Relaxed crystal structures

Mg4VO5 (P63/mmc), relaxed in r2SCAN+U:
{"group": "P6_3/mmc", "cell": {"a": 2.977, "c": 49.217}, "sites": [["V", "4e", 0, 0, 0.2234], ["Mg", "4f", "1/3", "2/3", 0.0246], ["Mg", "4e", 0, 0, 0.0739], ["Mg", "4f", "1/3", "2/3", 0.6232], ["Mg", "4f", "1/3", "2/3", 0.1726], ["O", "2a", 0, 0, 0], ["O", "4f", "1/3", "2/3", 0.5493], ["O", "4f", "1/3", "2/3", 0.0986], ["O", "4e", 0, 0, 0.1479], ["O", "4f", "1/3", "2/3", 0.6967], ["O", "2c", "1/3", "2/3", 0.25]]}
